Relaxed structures: P-3m1 MgO2H2(0001) on R-3c Al2O3(0001)

7 cells of MgO2H2(0001) on 3 of Al2O3(0001), with [1-540] along [10-10]; the film is strained by −0.3% and −0.3% in the plane and +0.4% along its normal. The learned potential PET-MAD placed the film on the substrate, for up to three pairs of terminations. DFT then relaxed up to 6 Å on each side of the interface, with the rest of the substrate held and the rest of the film rigid, and the same atoms of each slab alone.

The interface (48 Al, 56 H, 28 Mg and 128 O atoms), relaxed in r2SCAN+rVV10:
260
Lattice="0 8.2256 0 -7.1236 -4.1128 0 0 0 48" pbc="T T F"
Al -2.374 -1.37 6.659
Al -4.748 2.742 6.659
Al 0.001 2.742 6.659
O -6.32 -2.845 6.852
O -4.053 -1.332 6.851
O -6.249 0.062 6.851
O -1.5 0.062 6.851
O -3.945 1.268 6.852
O -6.427 2.781 6.851
O -1.678 2.781 6.851
O -3.874 4.175 6.851
O -1.571 5.381 6.852
Al -2.374 1.37 7.734
Al -4.749 5.483 7.734
Al 0 5.483 7.734
Al -4.749 0 7.998
Al 0 0 7.998
Al -2.374 4.112 7.998
O -5.489 -1.463 8.998
O -3.112 0.089 8.998
O -5.646 1.371 8.999
O -0.896 1.371 8.999
O -3.115 2.649 8.998
O -5.486 4.202 8.998
O -0.737 4.202 8.998
O -3.271 5.484 8.999
O -0.74 6.762 8.998
Al -4.749 2.741 9.873
Al 0 2.741 9.873
Al -2.374 6.854 9.873
Al -4.749 -2.742 10.33
Al -2.375 1.371 10.33
Al 0 5.484 10.33
O -6.396 -2.631 11.175
O -3.829 -1.371 11.175
O -6.396 -0.111 11.175
O -1.647 -0.111 11.175
O -4.022 1.482 11.175
O -6.203 2.742 11.175
O -1.454 2.742 11.175
O -4.022 4.001 11.175
O -1.647 5.595 11.175
Al -4.749 0 12.014
Al 0 0 12.014
Al -2.374 4.113 12.014
Al -2.374 -1.371 12.496
Al -4.749 2.742 12.496
Al 0 2.742 12.496
O -5.476 -1.259 13.334
O -3.295 0 13.334
O -5.476 1.26 13.334
O -0.727 1.259 13.334
O -3.102 2.853 13.334
O -5.669 4.113 13.334
O -0.92 4.113 13.334
O -3.102 5.372 13.334
O -0.727 6.966 13.334
Al -4.749 -2.742 14.172
Al -2.374 1.371 14.172
Al 0 5.484 14.172
Al -4.749 0 14.655
Al 0 0 14.655
Al -2.374 4.113 14.655
O -6.203 -2.742 15.493
O -4.022 -1.482 15.493
O -6.396 0.111 15.493
O -1.647 0.111 15.493
O -3.829 1.371 15.493
O -6.396 2.63 15.493
O -1.647 2.631 15.493
O -4.022 4.224 15.493
O -1.454 5.484 15.493
Al -2.374 -1.371 16.331
Al -4.749 2.742 16.331
Al 0 2.742 16.331
Al -4.749 -2.742 16.814
Al -2.374 1.371 16.814
Al 0 5.484 16.814
O -5.669 -1.371 17.652
O -3.102 -0.111 17.652
O -5.476 1.482 17.652
O -0.727 1.482 17.652
O -3.295 2.742 17.652
O -5.476 4.001 17.652
O -0.727 4.001 17.652
O -3.102 5.595 17.652
O -0.92 6.855 17.652
Al -7.122 -4.109 18.485
Al -4.746 -0.003 18.485
Al -2.378 4.112 18.485
Al -4.753 2.738 18.974
Al -0.001 2.748 18.974
Al -2.369 6.853 18.974
O -6.391 -2.84 19.811
O -4.012 -1.27 19.811
O -6.215 0.018 19.821
O -1.48 0.013 19.835
O -3.998 1.276 19.835
O -6.405 2.834 19.821
O -1.645 2.825 19.835
O -3.843 4.11 19.811
O -1.626 5.375 19.821
Al -4.748 -2.742 20.761
Al -2.374 1.371 20.828
Al 0.001 5.484 20.82
Al -4.748 0.022 21.065
Al -0.018 -0.011 21.065
Al -2.355 4.103 21.065
O -5.433 -1.405 21.93
O -5.563 4.223 21.931
O -3.249 5.409 21.931
O -3.183 0.091 22.015
O -5.604 1.347 21.988
O -0.86 1.311 22.014
O -3.078 2.712 22.014
O -0.78 4.181 21.988
O -0.737 6.812 21.988
Al -7.096 -1.383 22.442
Al -4.751 2.772 22.442
Al -2.398 6.838 22.442
H -5.518 -1.572 23.6
H -0.984 0.495 23.563
H -3.826 0.609 23.563
H -7.121 1.374 23.557
H -2.307 3.014 23.563
H -5.372 4.235 23.601
H -3.351 5.568 23.602
O -6.294 -1.62 24.232
O -4.942 3.586 24.232
O -3.004 6.265 24.232
O -1.029 0.209 24.504
O -4.051 0.791 24.504
O -7.121 1.373 24.528
O -2.035 3.118 24.503
Mg -6.534 -3.308 25.521
Mg -4.344 -0.908 25.522
Mg -2.372 1.373 25.509
Mg -5.438 1.911 25.471
Mg -0.373 3.76 25.47
Mg -3.36 4.221 25.522
Mg -1.304 6.674 25.471
O -4.746 -2.74 26.352
O -5.769 0.143 26.541
O -6.732 3.159 26.541
O -1.738 4.929 26.541
O -2.677 -0.42 26.574
O -0.666 2.005 26.574
O -3.771 2.534 26.574
H -4.747 5.484 27.315
H -2.631 -0.453 27.533
H -5.771 0.155 27.502
H -0.658 2.06 27.533
H -3.817 2.506 27.533
H -6.738 3.159 27.502
H -1.728 4.924 27.502
H -6.106 -1.556 28.122
H -0.996 0.247 28.123
H -4.036 0.742 28.123
H -7.12 1.377 28.121
H -2.081 3.128 28.122
H -5.084 3.71 28.122
H -3.039 6.073 28.122
O -6.102 -1.565 29.082
O -1.014 0.198 29.082
O -4.067 0.785 29.082
O -7.12 1.373 29.082
O -2.031 3.135 29.082
O -5.084 3.723 29.082
O -3.049 6.073 29.082
Mg -6.441 -3.328 30.123
Mg -4.406 -0.977 30.123
Mg -2.37 1.373 30.123
Mg -5.423 1.96 30.123
Mg -0.335 3.723 30.123
Mg -3.388 4.311 30.123
Mg -1.353 6.661 30.123
O -2.709 -0.39 31.164
O -5.762 0.197 31.164
O -0.674 1.96 31.164
O -3.727 2.547 31.164
O -6.78 3.135 31.164
O -1.692 4.898 31.164
O -4.745 5.485 31.164
H -2.709 -0.39 32.129
H -5.762 0.197 32.129
H -0.674 1.96 32.129
H -3.727 2.547 32.129
H -6.78 3.135 32.129
H -1.691 4.897 32.129
H -4.744 5.485 32.129
H -6.102 -1.565 32.709
H -1.014 0.197 32.709
H -4.067 0.785 32.709
H -7.12 1.372 32.709
H -2.031 3.135 32.709
H -5.084 3.722 32.709
H -3.049 6.073 32.709
O -6.102 -1.565 33.673
O -1.014 0.198 33.673
O -4.067 0.785 33.673
O -7.12 1.373 33.673
O -2.031 3.135 33.673
O -5.084 3.723 33.673
O -3.049 6.073 33.673
Mg -6.441 -3.328 34.715
Mg -4.406 -0.977 34.715
Mg -2.37 1.373 34.715
Mg -5.423 1.96 34.715
Mg -0.335 3.723 34.715
Mg -3.388 4.311 34.715
Mg -1.353 6.661 34.715
O -2.709 -0.39 35.755
O -5.762 0.197 35.755
O -0.674 1.96 35.755
O -3.727 2.547 35.755
O -6.78 3.135 35.755
O -1.692 4.898 35.755
O -4.745 5.485 35.755
H -2.709 -0.39 36.72
H -5.762 0.197 36.72
H -0.674 1.96 36.72
H -3.727 2.547 36.72
H -6.78 3.135 36.72
H -1.691 4.897 36.72
H -4.744 5.485 36.72
H -6.107 -1.567 37.35
H -1.019 0.196 37.35
H -4.072 0.783 37.35
H -2.036 3.133 37.35
H -5.089 3.721 37.35
H -0.001 5.484 37.35
H -3.054 6.071 37.35
O -6.1 -1.569 38.309
O -1.012 0.194 38.309
O -4.065 0.781 38.309
O -7.118 1.369 38.309
O -2.03 3.131 38.309
O -5.083 3.719 38.309
O -3.047 6.069 38.309
Mg -6.441 -3.331 39.356
Mg -4.405 -0.98 39.356
Mg -2.37 1.37 39.356
Mg -5.423 1.957 39.356
Mg -0.335 3.72 39.356
Mg -3.388 4.307 39.356
Mg -1.353 6.658 39.356
O -2.709 -0.394 40.381
O -5.762 0.194 40.381
O -0.674 1.956 40.381
O -3.727 2.544 40.381
O -6.78 3.131 40.381
O -1.692 4.894 40.381
O -4.745 5.482 40.381
H -2.704 -0.395 41.336
H -5.757 0.193 41.336
H -0.668 1.956 41.336
H -3.721 2.543 41.336
H -6.774 3.131 41.336
H -1.686 4.893 41.336
H -4.739 5.481 41.336

The strained slab of P-3m1 MgO2H2(0001) alone (56 H, 28 Mg and 56 O atoms), relaxed in r2SCAN+rVV10:
140
Lattice="0 8.2256 0 -7.1236 -4.1128 0 0 0 32" pbc="T T F"
H -6.095 -1.566 7.08
H -1.007 0.196 7.08
H -4.06 0.784 7.08
H -7.113 1.371 7.08
H -2.025 3.134 7.08
H -5.078 3.721 7.08
H -3.043 6.072 7.08
O -6.097 -1.564 8.036
O -1.008 0.198 8.036
O -4.061 0.786 8.036
O -7.114 1.373 8.036
O -2.026 3.136 8.036
O -5.079 3.724 8.036
O -3.044 6.074 8.036
Mg -6.436 -3.327 9.07
Mg -4.401 -0.977 9.07
Mg -2.365 1.374 9.07
Mg -5.418 1.961 9.07
Mg -0.33 3.724 9.07
Mg -3.383 4.311 9.07
Mg -1.348 6.661 9.07
O -2.705 -0.389 10.114
O -5.758 0.198 10.114
O -0.669 1.961 10.114
O -3.722 2.549 10.114
O -6.775 3.136 10.114
O -1.687 4.899 10.114
O -4.74 5.486 10.114
H -2.704 -0.39 11.075
H -5.757 0.198 11.075
H -0.669 1.96 11.075
H -3.722 2.548 11.075
H -6.775 3.135 11.075
H -1.687 4.898 11.075
H -4.74 5.486 11.075
H -6.097 -1.566 11.7
H -1.008 0.197 11.7
H -4.061 0.784 11.7
H -7.114 1.372 11.7
H -2.026 3.134 11.7
H -5.079 3.722 11.7
H -3.044 6.072 11.7
O -6.097 -1.567 12.661
O -1.009 0.196 12.661
O -4.062 0.784 12.661
O -7.115 1.371 12.661
O -2.026 3.134 12.661
O -5.079 3.721 12.661
O -3.044 6.071 12.661
Mg -6.436 -3.329 13.702
Mg -4.401 -0.979 13.702
Mg -2.365 1.371 13.702
Mg -5.418 1.959 13.702
Mg -0.33 3.721 13.702
Mg -3.383 4.309 13.702
Mg -1.348 6.659 13.702
O -2.704 -0.392 14.743
O -5.757 0.196 14.743
O -0.669 1.958 14.743
O -3.722 2.546 14.743
O -6.775 3.133 14.743
O -1.687 4.896 14.743
O -4.739 5.484 14.743
H -2.704 -0.392 15.707
H -5.757 0.196 15.707
H -0.669 1.958 15.707
H -3.722 2.546 15.707
H -6.775 3.133 15.707
H -1.686 4.896 15.707
H -4.739 5.483 15.707
H -6.097 -1.567 16.288
H -1.009 0.196 16.288
H -4.062 0.783 16.288
H -7.115 1.371 16.288
H -2.026 3.133 16.288
H -5.079 3.721 16.288
H -3.044 6.071 16.288
O -6.097 -1.567 17.252
O -1.009 0.196 17.252
O -4.062 0.784 17.252
O -7.115 1.371 17.252
O -2.026 3.134 17.252
O -5.079 3.721 17.252
O -3.044 6.071 17.252
Mg -6.436 -3.329 18.294
Mg -4.401 -0.979 18.294
Mg -2.365 1.371 18.294
Mg -5.418 1.959 18.294
Mg -0.33 3.721 18.294
Mg -3.383 4.309 18.294
Mg -1.348 6.659 18.294
O -2.704 -0.392 19.334
O -5.757 0.196 19.334
O -0.669 1.958 19.334
O -3.722 2.546 19.334
O -6.775 3.133 19.334
O -1.687 4.896 19.334
O -4.739 5.484 19.334
H -2.704 -0.392 20.299
H -5.757 0.196 20.299
H -0.669 1.958 20.299
H -3.722 2.546 20.299
H -6.775 3.133 20.299
H -1.686 4.896 20.299
H -4.739 5.483 20.299
H -6.102 -1.569 20.929
H -1.014 0.194 20.929
H -4.067 0.782 20.929
H -7.12 1.369 20.929
H -2.031 3.132 20.929
H -5.084 3.719 20.929
H -3.049 6.069 20.929
O -6.095 -1.571 21.887
O -1.007 0.192 21.887
O -4.06 0.78 21.887
O -7.113 1.367 21.887
O -2.025 3.13 21.887
O -5.078 3.717 21.887
O -3.042 6.067 21.887
Mg -6.436 -3.332 22.935
Mg -4.401 -0.982 22.935
Mg -2.365 1.368 22.935
Mg -5.418 1.956 22.935
Mg -0.33 3.718 22.935
Mg -3.383 4.306 22.935
Mg -1.348 6.656 22.935
O -2.704 -0.395 23.96
O -5.757 0.192 23.96
O -0.669 1.955 23.96
O -3.722 2.542 23.96
O -6.775 3.13 23.96
O -1.687 4.892 23.96
O -4.739 5.48 23.96
H -2.699 -0.396 24.915
H -5.752 0.191 24.915
H -0.663 1.954 24.915
H -3.716 2.541 24.915
H -6.769 3.129 24.915
H -1.681 4.892 24.915
H -4.734 5.479 24.915
